Relaxed point defects in GeAsCuS (Pmn21)

Each is one defect in a periodic cell, named by the atoms that it adds and removes. Nearby atoms may have rearranged, and its site needn't be the most stable one. Unless it was free, the lattice is the bulk crystal's, which may come from another functional.

One As vacancy (As11Cu12Ge12S12, charge -3), loosely relaxed in r2SCAN:
47
Lattice="3.8317 -6.6192 6.3255 3.8317 -6.6192 -6.3255 7.6634 6.6192 0" pbc="T T T"
As 7.598 -6.003 -3.93
S 9.59 -2.776 -3.852
S 5.758 -2.869 -3.85
Ge 5.367 -7.246 -3.488
Ge 9.955 -0.519 -3.42
Ge 5.757 -0.68 -3.286
Cu 7.707 -3.817 -3.018
Cu 11.492 -3.761 -3.033
Cu 3.802 -3.42 -2.886
As 5.734 -7.308 -0.893
As 9.571 -0.689 -0.862
As 9.586 -7.314 -0.789
As 1.857 -0.651 -0.751
As 5.759 -0.7 -0.798
S 7.675 -10.391 -0.734
S 3.822 -3.858 -0.689
S 7.672 -3.839 -0.706
S 11.492 -3.816 -0.711
S 7.648 2.807 -0.727
Ge 3.832 -6.032 -0.08
Ge 7.623 -5.996 -0.114
Ge 11.509 -5.96 -0.072
Ge 3.824 0.64 -0.071
Ge 7.695 0.657 -0.112
Cu 5.762 -9.442 0.118
Cu 5.753 -2.875 0.142
Cu 9.585 -2.833 0.137
Cu 9.582 -9.482 0.168
Cu 1.919 -2.85 0.158
Cu 5.748 3.782 0.177
Ge 7.671 -12.429 0.329
S 5.713 -9.481 2.428
As 3.834 -5.951 2.386
As 7.642 -5.959 2.369
As 11.526 -6.004 2.389
S 5.77 -2.832 2.447
S 9.574 -2.812 2.442
As 7.654 0.688 2.372
S 1.946 -2.861 2.455
Ge 5.72 -0.671 3.047
Ge 5.736 -7.329 3.121
Ge 9.562 -0.671 3.122
Cu 3.846 -3.76 3.33
Cu 7.666 -3.791 3.329
Cu 11.439 -3.815 3.286
S 7.671 -3.823 5.635
As 9.638 -0.639 5.577

One Cu vacancy (As12Cu11Ge12S12, charge -1), loosely relaxed in r2SCAN:
47
Lattice="3.8317 -6.6192 6.3255 3.8317 -6.6192 -6.3255 7.6634 6.6192 0" pbc="T T T"
As 7.655 -5.915 -3.95
As 3.821 -5.784 -3.909
S 5.744 -2.83 -3.877
S 9.599 -2.786 -3.868
Ge 5.701 -7.26 -3.27
Ge 5.745 -0.721 -3.288
Ge 9.608 -0.63 -3.267
Cu 7.655 -3.728 -3.037
Cu 11.494 -3.734 -3.014
As 5.743 -7.311 -0.787
As 9.579 -7.321 -0.796
As 1.912 -0.708 -0.785
As 5.752 -0.721 -0.794
As 9.587 -0.696 -0.784
S 7.65 -10.419 -0.702
S 3.837 -3.834 -0.726
S 7.664 -3.809 -0.718
S 11.494 -3.804 -0.712
S 7.661 2.809 -0.713
Ge 7.671 -12.555 -0.057
Ge 3.832 -5.921 -0.078
Ge 7.663 -5.947 -0.092
Ge 11.494 -5.945 -0.095
Ge 3.838 0.661 -0.107
Ge 7.661 0.664 -0.109
Cu 1.947 -2.894 0.133
Cu 5.736 -9.46 0.189
Cu 9.587 -9.476 0.175
Cu 5.729 -2.896 0.155
Cu 9.585 -2.872 0.153
Cu 5.761 3.746 0.16
As 3.829 -5.915 2.394
As 7.65 -5.938 2.386
As 11.478 -5.924 2.38
As 7.659 0.706 2.374
S 5.768 -9.457 2.468
S 1.928 -2.794 2.451
S 5.76 -2.82 2.46
S 9.581 -2.813 2.457
Ge 5.725 -7.342 3.048
Ge 5.738 -0.674 3.054
Ge 9.579 -0.667 3.067
Cu 7.663 -3.764 3.322
Cu 3.825 -3.745 3.338
Cu 11.498 -3.74 3.293
As 9.585 -0.695 5.547
S 7.665 -3.81 5.62

One Ge vacancy (As12Cu12Ge11S12, charge -4), relaxed in r2SCAN:
47
Lattice="3.8317 -6.6192 6.3255 3.8317 -6.6192 -6.3255 7.6634 6.6192 0" pbc="T T T"
As 3.834 -5.982 -4.202
As 7.623 -5.981 -3.97
S 5.75 -2.856 -3.858
S 9.575 -2.782 -3.857
Ge 5.768 -0.702 -3.273
Ge 5.631 -7.26 -3.212
Ge 9.682 -0.612 -3.224
Cu 3.818 -3.924 -2.992
Cu 7.678 -3.803 -3.017
Cu 11.497 -3.748 -3.036
As 5.732 -0.665 -0.789
S 7.692 -10.353 -0.726
As 5.731 -7.381 -0.727
As 9.635 -7.344 -0.74
S 7.658 -3.841 -0.694
S 11.507 -3.799 -0.711
S 3.767 -3.735 -0.7
As 9.57 -0.686 -0.741
As 1.623 -0.435 -0.738
S 7.653 2.851 -0.692
Ge 11.625 -5.997 -0.175
Ge 3.706 0.598 -0.155
Ge 7.665 -6.01 -0.103
Ge 3.843 -5.905 -0.083
Ge 7.654 0.704 -0.091
Cu 9.586 -9.534 0.128
Cu 5.735 -2.844 0.122
Cu 1.892 -2.635 0.094
Cu 5.737 3.928 0.133
Cu 5.817 -9.564 0.167
Cu 9.598 -2.892 0.169
As 11.53 -5.966 2.338
As 7.657 -5.969 2.375
As 3.807 -5.944 2.399
S 1.931 -2.784 2.419
S 5.777 -2.837 2.432
As 7.643 0.679 2.385
S 5.77 -9.462 2.471
S 9.592 -2.833 2.459
Ge 5.724 -0.699 3.09
Ge 5.74 -7.331 3.191
Ge 9.547 -0.698 3.201
Cu 7.679 -3.797 3.346
Cu 11.507 -3.8 3.312
Cu 3.81 -3.75 3.362
As 9.84 -0.504 5.606
S 7.724 -3.832 5.655

One Ge vacancy (As12Cu12Ge11S12, charge -3, atomic moments summing to 0.8 μB), relaxed in r2SCAN:
47
Lattice="3.8317 -6.6192 6.3255 3.8317 -6.6192 -6.3255 7.6634 6.6192 0" pbc="T T T"
As 3.822 -5.978 -4.221
As 7.625 -5.966 -3.974
S 5.752 -2.852 -3.853
S 9.578 -2.783 -3.865
Ge 5.629 -7.247 -3.254
Ge 5.766 -0.7 -3.256
Ge 9.682 -0.616 -3.238
Cu 3.818 -3.931 -2.994
Cu 7.679 -3.795 -3.009
Cu 11.497 -3.745 -3.029
As 5.723 -7.338 -0.774
As 9.609 -7.318 -0.766
As 5.734 -0.667 -0.774
As 9.572 -0.698 -0.758
S 7.682 -10.354 -0.741
S 3.789 -3.777 -0.703
S 7.661 -3.834 -0.689
S 11.496 -3.823 -0.705
As 1.659 -0.486 -0.72
S 7.666 2.85 -0.692
Ge 3.712 0.61 -0.152
Ge 7.655 -5.992 -0.084
Ge 11.62 -6.011 -0.146
Ge 3.831 -5.935 -0.063
Ge 7.661 0.701 -0.093
Cu 5.819 -9.509 0.12
Cu 9.533 -9.494 0.136
Cu 5.73 -2.851 0.128
Cu 1.928 -2.694 0.122
Cu 5.742 3.922 0.124
Cu 9.6 -2.886 0.175
S 5.775 -9.463 2.442
As 3.816 -5.97 2.407
As 7.659 -5.963 2.391
As 11.525 -5.963 2.353
S 1.941 -2.793 2.443
S 5.774 -2.844 2.44
As 7.638 0.686 2.383
S 9.596 -2.824 2.466
Ge 5.719 -0.695 3.067
Ge 5.759 -7.348 3.204
Ge 9.529 -0.695 3.206
Cu 11.512 -3.788 3.313
Cu 3.83 -3.769 3.365
Cu 7.682 -3.788 3.351
As 9.834 -0.494 5.609
S 7.701 -3.809 5.66

One interstitial S atom (As12Cu12Ge12S13, charge -2), loosely relaxed in r2SCAN:
49
Lattice="3.8317 -6.6192 6.3255 3.8317 -6.6192 -6.3255 7.6634 6.6192 0" pbc="T T T"
As 7.483 -5.886 -4.016
As 3.795 -5.953 -3.876
S 5.667 -2.739 -3.918
S 9.569 -2.961 -3.815
Ge 9.561 -0.793 -3.251
Ge 5.749 -0.592 -3.279
Ge 5.685 -7.31 -3.228
Cu 7.539 -3.736 -3.092
Cu 3.814 -3.757 -2.97
Cu 11.551 -3.788 -3.004
As 1.857 -0.69 -0.857
As 5.737 -7.311 -0.755
As 9.528 -7.234 -0.81
S 7.51 -3.781 -0.807
S 11.542 -3.811 -0.767
As 9.542 -0.753 -0.759
As 5.675 -0.666 -0.83
S 7.647 -10.447 -0.68
S 3.789 -3.819 -0.688
S 7.627 2.857 -0.71
Ge 3.755 0.713 -0.181
Ge 7.625 -5.887 -0.073
Ge 7.585 0.703 -0.144
Ge 7.644 -12.583 -0.003
Ge 3.794 -5.972 -0.044
Ge 11.495 -5.919 -0.046
Cu 9.531 -3.045 -0.04
Cu 9.546 -9.418 0.122
Cu 5.749 -9.482 0.166
Cu 1.902 -2.828 0.151
Cu 5.679 -2.794 0.193
Cu 5.741 3.757 0.243
S 9.562 -3.902 2.073
As 7.552 0.729 2.31
S 5.728 -9.524 2.438
As 3.946 -5.903 2.395
As 11.572 -5.902 2.445
As 7.712 -5.746 2.399
S 1.905 -2.824 2.444
S 8.506 -1.285 2.361
S 5.596 -2.698 2.472
Ge 5.902 -7.324 2.958
Ge 5.571 -0.524 3.036
Cu 11.376 -3.492 3.339
Cu 7.644 -3.383 3.336
Cu 3.78 -3.751 3.379
Ge 10.479 -1.238 3.437
S 7.644 -3.719 5.601
As 9.574 -0.659 5.662

One interstitial S atom (As12Cu12Ge12S13, charge -1, atomic moments summing to 0.8 μB), loosely relaxed in r2SCAN:
49
Lattice="3.8317 -6.6192 6.3255 3.8317 -6.6192 -6.3255 7.6634 6.6192 0" pbc="T T T"
As 7.484 -5.867 -4.019
As 3.795 -5.929 -3.882
S 5.681 -2.723 -3.92
S 9.572 -2.928 -3.825
Ge 5.753 -0.582 -3.279
Ge 5.679 -7.293 -3.237
Ge 9.582 -0.766 -3.232
Cu 7.551 -3.723 -3.079
Cu 11.537 -3.782 -3.009
Cu 3.83 -3.738 -2.97
As 5.736 -7.299 -0.763
As 9.534 -7.246 -0.81
S 7.524 -3.773 -0.797
S 11.555 -3.814 -0.767
As 1.883 -0.692 -0.83
As 5.69 -0.661 -0.821
S 7.639 -10.441 -0.667
S 3.801 -3.818 -0.691
As 9.549 -0.76 -0.748
S 7.643 2.856 -0.691
Ge 3.77 0.723 -0.179
Ge 3.795 -5.967 -0.05
Ge 7.631 -5.887 -0.088
Ge 11.504 -5.934 -0.083
Ge 7.602 0.701 -0.132
Ge 7.661 -12.577 -0.01
Cu 9.557 -3.072 -0.007
Cu 9.556 -9.433 0.118
Cu 5.748 -9.458 0.178
Cu 1.915 -2.841 0.157
Cu 5.679 -2.798 0.195
Cu 5.739 3.749 0.239
S 9.561 -3.914 2.105
S 8.485 -1.327 2.328
As 7.529 0.708 2.328
S 5.751 -9.471 2.45
As 3.884 -5.907 2.401
As 11.583 -5.912 2.418
As 7.687 -5.793 2.386
S 1.895 -2.808 2.445
S 5.56 -2.716 2.471
Ge 5.837 -7.279 2.993
Ge 5.543 -0.534 3.04
Cu 11.398 -3.533 3.347
Cu 7.616 -3.383 3.268
Cu 3.747 -3.757 3.394
Ge 10.457 -1.277 3.415
S 7.654 -3.72 5.577
As 9.599 -0.674 5.655

One interstitial As atom (As13Cu12Ge12S12, charge +1), loosely relaxed in r2SCAN:
49
Lattice="3.8317 -6.6192 6.3255 3.8317 -6.6192 -6.3255 7.6634 6.6192 0" pbc="T T T"
As 7.668 -5.797 -3.97
As 3.855 -5.891 -3.939
S 5.779 -2.838 -3.927
S 9.641 -2.774 -3.858
Ge 5.813 -0.725 -3.273
Ge 5.801 -7.198 -3.239
Ge 9.626 -0.642 -3.223
Cu 3.858 -3.722 -3.036
Cu 7.707 -3.65 -3.03
Cu 11.563 -3.493 -2.909
As 5.771 -7.293 -0.767
As 9.6 -7.307 -0.808
S 3.736 -3.824 -0.767
S 7.695 -3.826 -0.76
As 1.91 -0.678 -0.786
As 5.745 -0.668 -0.787
S 7.639 -10.406 -0.662
S 11.499 -3.786 -0.651
As 9.582 -0.702 -0.75
S 7.678 2.84 -0.69
Ge 7.659 -12.559 -0.083
Ge 3.831 -5.961 -0.079
Ge 7.69 -5.946 -0.08
Ge 11.507 -5.939 -0.073
Ge 3.819 0.697 -0.102
Cu 5.618 -2.936 0.047
Ge 7.692 0.719 -0.025
Cu 9.605 -9.492 0.099
Cu 5.74 -9.458 0.185
Cu 9.585 -2.888 0.215
Cu 1.904 -2.835 0.179
Cu 5.774 3.749 0.18
As 6.94 -2.03 1.832
S 5.593 -3.765 2.242
As 3.775 -5.986 2.396
As 7.749 -5.991 2.397
As 11.532 -5.921 2.404
As 7.817 0.984 2.444
S 5.782 -9.406 2.463
S 9.72 -2.876 2.514
S 1.985 -2.705 2.457
Ge 5.754 -7.271 3.074
Ge 9.563 -0.681 3.11
Ge 5.834 -0.34 3.089
Cu 7.757 -3.795 3.302
Cu 3.691 -3.81 3.425
Cu 11.605 -3.76 3.373
S 7.691 -3.784 5.592
As 9.583 -0.703 5.573

One interstitial As atom (As13Cu12Ge12S12, charge +3), loosely relaxed in r2SCAN:
49
Lattice="3.8317 -6.6192 6.3255 3.8317 -6.6192 -6.3255 7.6634 6.6192 0" pbc="T T T"
As 3.823 -5.909 -3.962
As 7.588 -5.864 -3.96
S 9.591 -2.861 -3.904
S 5.712 -2.799 -3.904
Ge 5.713 -7.292 -3.285
Ge 5.75 -0.656 -3.308
Ge 9.596 -0.709 -3.329
Cu 7.631 -3.67 -3.081
Cu 11.5 -3.742 -3.05
Cu 3.824 -3.74 -3.025
As 9.604 -0.653 -0.855
As 5.735 -7.339 -0.818
As 9.589 -7.336 -0.78
S 7.65 -3.866 -0.785
S 3.79 -3.797 -0.751
S 11.55 -3.809 -0.768
As 1.92 -0.684 -0.797
As 5.723 -0.624 -0.846
S 7.655 -10.41 -0.69
S 7.667 2.875 -0.695
Ge 7.667 0.733 -0.17
Ge 7.675 -12.555 -0.103
Ge 7.645 -6.028 -0.086
Ge 3.858 -5.936 -0.119
Ge 11.504 -5.946 -0.114
Ge 3.807 0.722 -0.127
Cu 9.609 -9.519 0.13
Cu 1.928 -2.854 0.131
Cu 5.635 -2.856 0.113
Cu 9.716 -2.884 0.123
Cu 5.731 3.75 0.126
Cu 5.751 -9.482 0.161
As 7.674 -2.202 1.171
As 3.862 -5.893 2.349
As 7.675 0.65 2.339
S 5.777 -9.404 2.429
As 7.661 -5.897 2.362
As 11.516 -5.945 2.354
S 1.909 -2.815 2.405
S 9.81 -2.853 2.529
S 5.566 -2.823 2.531
Ge 5.75 -7.268 3.063
Ge 5.649 -0.586 3.094
Ge 9.667 -0.62 3.107
Cu 7.677 -3.62 3.208
Cu 3.651 -3.798 3.406
Cu 11.69 -3.829 3.399
S 7.674 -3.77 5.542
As 9.59 -0.689 5.549

One interstitial As atom (As13Cu12Ge12S12, charge -1), relaxed in r2SCAN:
49
Lattice="3.8317 -6.6192 6.3255 3.8317 -6.6192 -6.3255 7.6634 6.6192 0" pbc="T T T"
As 3.851 -5.901 -4.019
As 7.631 -5.785 -4.006
S 5.774 -2.82 -3.967
S 9.6 -2.774 -3.918
Ge 5.786 -7.177 -3.264
Ge 5.826 -0.689 -3.302
Ge 9.605 -0.634 -3.279
Cu 3.858 -3.747 -3.109
Cu 7.689 -3.656 -3.05
Cu 11.536 -3.467 -2.989
As 5.751 -7.292 -0.797
As 9.6 -7.262 -0.825
S 3.745 -3.839 -0.836
S 7.73 -3.832 -0.792
As 5.763 -0.773 -0.78
As 1.921 -0.676 -0.83
As 9.562 -0.706 -0.794
S 7.647 -10.408 -0.717
S 11.527 -3.775 -0.734
S 7.682 2.814 -0.741
Ge 7.657 -12.572 -0.165
Ge 3.808 -5.96 -0.114
Ge 7.674 -5.944 -0.079
Ge 11.532 -5.926 -0.129
Ge 3.859 0.678 -0.141
Cu 5.698 -3.137 0.042
Ge 7.652 0.684 -0.047
Cu 5.758 -9.466 0.144
Cu 9.597 -9.477 0.066
Cu 1.916 -2.845 0.124
Cu 5.786 3.774 0.119
Cu 9.617 -2.885 0.163
As 6.868 -1.958 1.883
As 11.54 -5.885 2.32
S 5.562 -3.769 2.279
S 5.82 -9.375 2.418
As 3.732 -6.011 2.353
As 7.779 -5.917 2.352
S 9.787 -2.941 2.446
S 1.962 -2.684 2.406
As 7.827 0.994 2.392
Ge 5.78 -7.225 3.024
Ge 9.51 -0.764 3.002
Ge 5.813 -0.264 3.079
Cu 11.667 -3.76 3.33
Cu 7.777 -3.743 3.349
Cu 3.617 -3.839 3.38
As 9.566 -0.707 5.469
S 7.689 -3.778 5.593

One interstitial As atom (As13Cu12Ge12S12, charge -3), loosely relaxed in r2SCAN:
49
Lattice="3.8317 -6.6192 6.3255 3.8317 -6.6192 -6.3255 7.6634 6.6192 0" pbc="T T T"
As 8.144 -5.809 -4.04
As 3.864 -5.944 -3.893
S 5.819 -2.968 -3.86
S 9.59 -2.684 -3.831
Ge 5.918 -7.223 -3.361
Ge 5.793 -0.798 -3.356
Ge 9.613 -0.589 -3.159
Cu 3.855 -3.775 -2.981
Cu 7.75 -3.745 -2.978
Cu 11.479 -3.693 -2.971
As 5.808 -0.646 -0.907
As 5.77 -7.249 -0.828
S 7.709 3.019 -0.808
S 7.734 -10.42 -0.678
As 9.588 -7.245 -0.702
S 3.843 -3.764 -0.708
S 7.76 -3.795 -0.72
S 11.568 -3.737 -0.717
As 1.965 -0.627 -0.735
As 9.564 -0.595 -0.687
Ge 7.626 0.89 -0.155
Ge 11.53 -5.894 -0.095
Ge 3.93 0.741 -0.126
Ge 7.659 -12.566 -0.036
Ge 3.875 -5.91 -0.002
Ge 7.669 -5.932 -0.029
Cu 5.837 -9.411 0.121
Cu 9.653 -9.446 0.2
Cu 1.962 -2.81 0.175
Cu 5.824 -2.763 0.182
Cu 9.665 -2.836 0.185
Cu 5.799 3.85 0.199
S 5.745 -3.917 2.131
As 6.932 1.063 2.099
As 7.103 -1.375 2.203
S 5.842 -9.407 2.417
As 7.694 -6.04 2.425
As 11.542 -5.97 2.372
As 3.653 -5.957 2.478
S 9.763 -3.088 2.457
S 1.86 -2.854 2.451
Ge 9.415 -0.908 3.042
Ge 5.681 -7.279 3.104
Cu 7.742 -3.821 3.289
Cu 11.698 -3.804 3.29
Cu 3.845 -3.604 3.352
Ge 4.963 -1.361 3.404
As 9.586 -0.654 5.521
S 7.732 -3.719 5.588

One interstitial As atom (As13Cu12Ge12S12, charge +2, atomic moments summing to 0.7 μB), relaxed in r2SCAN:
49
Lattice="3.8317 -6.6192 6.3255 3.8317 -6.6192 -6.3255 7.6634 6.6192 0" pbc="T T T"
As 3.834 -5.905 -3.969
As 7.604 -5.859 -4.007
S 5.714 -2.772 -3.918
S 9.601 -2.843 -3.901
Ge 5.732 -7.27 -3.283
Ge 9.604 -0.695 -3.313
Ge 5.74 -0.632 -3.305
Cu 7.624 -3.666 -3.138
Cu 3.85 -3.755 -3.01
Cu 11.502 -3.752 -3.046
S 7.642 -3.871 -0.853
As 5.734 -7.335 -0.809
As 9.585 -7.297 -0.799
S 11.561 -3.821 -0.765
As 1.902 -0.691 -0.798
As 9.614 -0.676 -0.843
As 5.705 -0.634 -0.838
S 7.646 -10.415 -0.686
S 3.768 -3.799 -0.743
S 7.676 2.811 -0.676
Ge 3.787 0.732 -0.159
Ge 7.669 -12.559 -0.104
Ge 7.64 -6.018 -0.093
Ge 11.525 -5.952 -0.111
Ge 3.851 -5.939 -0.116
Ge 7.672 0.661 -0.111
Cu 9.575 -9.474 0.115
Cu 5.601 -2.875 0.101
Cu 9.743 -2.911 0.127
Cu 5.745 3.735 0.123
Cu 5.747 -9.481 0.171
Cu 1.908 -2.851 0.164
As 7.674 -2.368 1.118
S 5.826 -9.4 2.435
As 3.863 -5.882 2.351
As 7.649 -5.871 2.351
As 11.522 -5.923 2.36
S 1.888 -2.79 2.43
As 7.675 0.682 2.368
S 5.503 -2.776 2.547
S 9.869 -2.83 2.561
Ge 5.757 -7.265 3.062
Ge 5.665 -0.569 3.073
Ge 9.655 -0.622 3.095
Cu 7.657 -3.634 3.227
Cu 3.641 -3.786 3.405
Cu 11.734 -3.807 3.413
As 9.602 -0.709 5.545
S 7.65 -3.744 5.556

One interstitial As atom (As13Cu12Ge12S12, charge -2, atomic moments summing to 0.7 μB), loosely relaxed in r2SCAN:
49
Lattice="3.8317 -6.6192 6.3255 3.8317 -6.6192 -6.3255 7.6634 6.6192 0" pbc="T T T"
As 8.117 -5.83 -4.021
As 3.834 -5.929 -3.89
S 5.827 -2.969 -3.839
S 9.597 -2.691 -3.849
Ge 5.88 -7.19 -3.367
Ge 5.799 -0.794 -3.347
Ge 9.582 -0.591 -3.184
Cu 3.844 -3.755 -2.975
Cu 7.763 -3.746 -2.967
Cu 11.478 -3.704 -2.968
As 5.804 -0.659 -0.901
As 5.723 -7.253 -0.84
S 7.735 2.982 -0.813
S 7.728 -10.407 -0.668
As 9.546 -7.289 -0.672
S 3.847 -3.757 -0.699
S 7.771 -3.819 -0.705
S 11.569 -3.766 -0.713
As 1.94 -0.632 -0.73
As 9.57 -0.602 -0.7
Ge 7.625 0.865 -0.163
Ge 11.525 -5.927 -0.127
Ge 3.915 0.715 -0.119
Ge 7.646 -12.551 -0.034
Ge 7.63 -5.952 -0.035
Ge 3.859 -5.895 -0.011
Cu 5.827 -9.416 0.122
Cu 9.668 -9.484 0.225
Cu 1.958 -2.811 0.191
Cu 5.838 -2.776 0.198
Cu 9.675 -2.836 0.179
Cu 5.818 3.81 0.17
As 6.913 1.069 2.092
S 5.766 -3.899 2.168
As 7.141 -1.367 2.169
S 5.851 -9.374 2.421
As 7.711 -6.028 2.42
As 11.51 -5.951 2.354
As 3.657 -5.922 2.468
S 9.797 -3.036 2.457
S 1.848 -2.821 2.468
Ge 5.686 -7.244 3.101
Ge 9.424 -0.871 3.054
Cu 7.794 -3.808 3.281
Cu 11.718 -3.792 3.279
Cu 3.853 -3.579 3.342
Ge 5.022 -1.359 3.379
As 9.601 -0.68 5.526
S 7.731 -3.75 5.595

One interstitial Cu atom (As12Cu13Ge12S12, charge +1), loosely relaxed in r2SCAN:
49
Lattice="3.8317 -6.6192 6.3255 3.8317 -6.6192 -6.3255 7.6634 6.6192 0" pbc="T T T"
As 3.848 -5.916 -3.95
As 7.657 -5.957 -3.928
S 5.74 -2.824 -3.862
S 9.61 -2.822 -3.856
Ge 5.737 -7.323 -3.259
Ge 5.757 -0.684 -3.265
Ge 9.597 -0.671 -3.28
Cu 7.666 -3.743 -3.12
Cu 3.833 -3.763 -2.995
Cu 11.51 -3.753 -3.034
As 5.746 -7.37 -0.787
As 9.606 -7.354 -0.78
S 7.685 -3.877 -0.775
As 1.924 -0.717 -0.785
As 5.758 -0.708 -0.799
As 9.588 -0.682 -0.815
S 7.689 -10.436 -0.708
S 3.794 -3.839 -0.715
S 11.566 -3.846 -0.747
S 7.673 2.804 -0.706
Ge 7.678 -12.576 -0.097
Ge 3.846 -5.974 -0.097
Ge 7.668 -6.024 -0.107
Ge 11.512 -5.972 -0.101
Ge 3.845 0.627 -0.068
Ge 7.667 0.665 -0.106
Cu 5.68 -2.899 0.05
Cu 9.745 -2.844 0.051
Cu 5.784 -9.523 0.164
Cu 9.581 -9.501 0.182
Cu 1.917 -2.875 0.151
Cu 5.813 3.752 0.186
Cu 7.716 -3.122 1.371
S 5.766 -9.473 2.45
As 7.651 -5.957 2.377
As 3.851 -5.927 2.373
As 11.501 -5.94 2.366
S 1.938 -2.836 2.436
As 7.674 0.701 2.367
S 5.718 -2.803 2.469
S 9.669 -2.786 2.457
Ge 5.736 -7.338 3.069
Ge 5.764 -0.648 3.087
Ge 9.594 -0.637 3.081
Cu 3.78 -3.802 3.35
Cu 11.543 -3.81 3.345
Cu 7.535 -3.93 3.582
As 9.598 -0.718 5.544
S 7.69 -3.821 5.756

One interstitial Ge atom (As12Cu12Ge13S12, charge +2), relaxed in r2SCAN:
49
Lattice="3.8317 -6.6192 6.3255 3.8317 -6.6192 -6.3255 7.6634 6.6192 0" pbc="T T T"
As 3.827 -5.902 -3.944
As 7.607 -5.879 -3.945
S 5.729 -2.8 -3.858
S 9.588 -2.841 -3.878
Ge 5.719 -7.286 -3.263
Ge 5.751 -0.653 -3.282
Ge 9.594 -0.691 -3.292
Cu 7.645 -3.694 -3.051
Cu 3.831 -3.745 -2.988
Cu 11.488 -3.742 -3.031
As 5.744 -7.337 -0.79
As 9.586 -7.341 -0.763
As 1.921 -0.687 -0.773
As 9.599 -0.661 -0.822
As 5.721 -0.636 -0.814
S 7.657 -10.41 -0.667
S 7.666 -3.865 -0.739
S 3.771 -3.809 -0.712
S 11.556 -3.827 -0.745
S 7.672 2.873 -0.696
Ge 7.679 -12.554 -0.083
Ge 7.659 -6.019 -0.068
Ge 11.501 -5.956 -0.102
Ge 3.853 -5.946 -0.093
Ge 3.807 0.718 -0.1
Ge 7.667 0.738 -0.132
Cu 5.639 -2.887 0.096
Cu 9.721 -2.905 0.116
Cu 5.748 -9.481 0.177
Cu 9.589 -9.502 0.18
Cu 1.914 -2.839 0.179
Cu 5.745 3.744 0.156
Ge 7.673 -2.086 1.173
As 3.864 -5.893 2.376
As 7.651 -5.905 2.382
As 11.515 -5.93 2.368
As 7.669 0.689 2.369
S 5.788 -9.414 2.451
S 1.906 -2.809 2.452
S 5.619 -2.813 2.536
S 9.73 -2.838 2.537
Ge 5.749 -7.284 3.086
Ge 5.667 -0.595 3.116
Ge 9.654 -0.615 3.126
Cu 7.661 -3.679 3.283
Cu 3.69 -3.79 3.414
Cu 11.645 -3.804 3.382
S 7.662 -3.768 5.602
As 9.597 -0.699 5.573

S in place of one As atom (As11Cu12Ge12S13, charge +1), relaxed in r2SCAN:
48
Lattice="3.8317 -6.6192 6.3255 3.8317 -6.6192 -6.3255 7.6634 6.6192 0" pbc="T T T"
S 3.829 -6.015 -3.998
As 7.658 -5.885 -3.964
S 5.751 -2.844 -3.872
S 9.612 -2.794 -3.873
Ge 5.737 -0.698 -3.26
Ge 5.776 -7.288 -3.242
Ge 9.533 -0.676 -3.232
Cu 3.826 -3.896 -3.082
Cu 7.675 -3.719 -3.013
Cu 11.492 -3.746 -3.001
As 5.736 -7.306 -0.77
As 9.576 -7.321 -0.787
S 3.847 -3.82 -0.757
As 1.941 -0.704 -0.762
As 5.75 -0.706 -0.785
As 9.587 -0.708 -0.767
S 7.656 -10.398 -0.659
S 7.66 -3.789 -0.706
S 11.504 -3.793 -0.709
S 7.664 2.82 -0.694
Ge 7.664 -12.549 -0.167
Ge 3.825 -5.933 -0.082
Ge 7.671 -5.93 -0.103
Ge 11.485 -5.934 -0.107
Ge 3.852 0.7 -0.115
Ge 7.659 0.676 -0.1
Cu 1.948 -2.893 0.139
Cu 5.735 -9.469 0.181
Cu 9.598 -9.48 0.171
Cu 5.746 -2.869 0.173
Cu 9.595 -2.888 0.164
Cu 5.75 3.734 0.157
As 3.824 -5.915 2.396
As 7.655 -5.92 2.382
As 11.479 -5.896 2.373
S 1.912 -2.793 2.444
As 7.655 0.707 2.38
S 5.752 -9.454 2.47
S 5.737 -2.817 2.464
S 9.584 -2.81 2.457
Ge 5.745 -7.306 3.072
Ge 5.735 -0.672 3.063
Ge 9.569 -0.673 3.067
Cu 7.655 -3.742 3.298
Cu 11.477 -3.734 3.339
Cu 3.814 -3.743 3.354
S 7.661 -3.781 5.6
As 9.566 -0.708 5.556

S in place of one Cu atom (As12Cu11Ge12S13, charge +1), loosely relaxed in r2SCAN:
48
Lattice="3.8317 -6.6192 6.3255 3.8317 -6.6192 -6.3255 7.6634 6.6192 0" pbc="T T T"
As 3.814 -5.862 -3.994
As 7.65 -5.929 -3.976
S 5.887 -2.764 -3.998
S 9.614 -2.838 -3.904
Ge 5.704 -7.268 -3.305
Ge 5.776 -0.654 -3.297
Ge 9.612 -0.684 -3.315
Cu 7.671 -3.731 -3.067
Cu 11.479 -3.741 -2.998
S 3.884 -3.218 -2.214
S 7.664 -10.477 -0.789
As 5.775 -7.338 -0.827
As 9.574 -7.336 -0.806
S 7.688 -3.824 -0.763
As 1.903 -0.73 -0.821
As 5.766 -0.709 -0.819
As 9.561 -0.735 -0.832
S 11.499 -3.817 -0.718
S 7.633 2.809 -0.744
S 3.83 -3.753 -0.261
Ge 7.653 -12.625 -0.126
Ge 3.828 -6.075 -0.065
Ge 7.672 -5.959 -0.116
Ge 11.492 -5.969 -0.113
Ge 3.826 0.63 -0.122
Ge 7.666 0.663 -0.124
Cu 5.782 -9.541 0.097
Cu 9.548 -9.537 0.103
Cu 9.598 -2.904 0.133
Cu 5.731 3.727 0.135
Cu 1.763 -2.848 0.247
Cu 5.918 -2.834 0.241
S 5.636 -9.415 2.334
As 3.804 -5.953 2.382
As 7.653 -5.937 2.363
As 11.519 -5.917 2.353
S 9.564 -2.853 2.426
As 7.663 0.705 2.356
S 1.915 -2.818 2.497
S 5.797 -2.821 2.49
Ge 5.724 -7.308 3.038
Ge 5.74 -0.661 3.044
Ge 9.55 -0.71 3.045
Cu 3.847 -3.764 3.26
Cu 7.689 -3.779 3.342
Cu 11.492 -3.731 3.284
As 9.556 -0.729 5.507
S 7.655 -3.835 5.623
